Relaxed surfaces of CaRuO4 (Cmcm)

Miller indices refer to the conventional cell with roughly a = 3.8 Å, b = 14.7 Å, c = 5.4 Å. A slab's termination, or an adsorbate's site, needn't be the most stable one. Unless it was free, the lattice is the bulk crystal's, which may come from another functional.

A (010) slab (8 Ca, 32 O and 8 Ru atoms), relaxed in r2SCAN with the first 24 atoms held:
48
Lattice="5.4197 0 0 0 7.5199 0 0 0 30.1167" pbc="T T F"
Ca 1.355 0 12.148
Ca 1.355 3.76 12.148
O 2.763 1.88 12.399
O 5.367 1.88 12.399
O 2.763 5.64 12.399
O 5.367 5.64 12.399
O 4.065 0 13.737
O 4.065 3.76 13.737
Ru 4.065 1.88 13.754
Ru 4.065 5.64 13.754
O 0 1.88 15.058
O 2.71 1.88 15.058
O 0 5.64 15.058
O 2.71 5.64 15.058
O 1.355 0 16.38
Ru 1.355 1.88 16.362
O 1.355 3.76 16.38
Ru 1.355 5.64 16.362
O 0.053 1.88 17.718
O 2.657 1.88 17.718
O 0.053 5.64 17.718
O 2.657 5.64 17.718
Ca 4.065 0 17.969
Ca 4.065 3.76 17.969
O 1.354 -0.001 7.231
O 1.355 3.759 7.231
Ru 1.354 0 8.887
Ru 1.356 3.76 8.887
O 0.786 1.88 9.069
O 1.923 5.64 9.069
O 2.725 0.244 10.06
O 2.725 3.516 10.06
O 5.405 4.004 10.06
O 5.405 7.275 10.06
Ca 4.258 1.88 10.405
Ca 3.871 5.64 10.405
Ca 1.549 1.88 19.712
Ca 1.161 5.64 19.712
O 0.015 0.244 20.057
O 0.015 3.516 20.056
O 2.695 4.004 20.057
O 2.695 7.275 20.056
O 3.496 1.88 21.048
O 4.633 5.64 21.048
Ru 4.064 0 21.23
Ru 4.065 3.76 21.23
O 4.064 0 22.886
O 4.065 3.76 22.886

A (010) slab (4 Ca, 16 O and 4 Ru atoms, net moment 0.3 μB), relaxed in r2SCAN:
24
Lattice="3.7599 0 0 0 5.4197 0 0 0 28.3891" pbc="T T F"
O 0 0.022 7.827
O 0 2.688 7.827
Ca 1.88 1.355 8.53
Ru 0 4.065 9.006
O 1.88 4.065 9.04
O 0 0.022 10.391
O 0 2.688 10.391
O 1.88 1.355 11.743
Ru 0 1.355 11.761
O 0 0.044 13.093
O 0 2.666 13.093
Ca 1.88 4.065 13.307
Ca 0 1.355 15.082
O 1.88 2.754 15.296
O 1.88 5.375 15.296
O 0 4.065 16.646
Ru 1.88 4.065 16.628
O 1.88 2.732 17.998
O 1.88 5.398 17.998
O 0 1.355 19.349
Ru 1.88 1.355 19.384
Ca 0 4.065 19.86
O 1.88 2.732 20.562
O 1.88 5.398 20.562
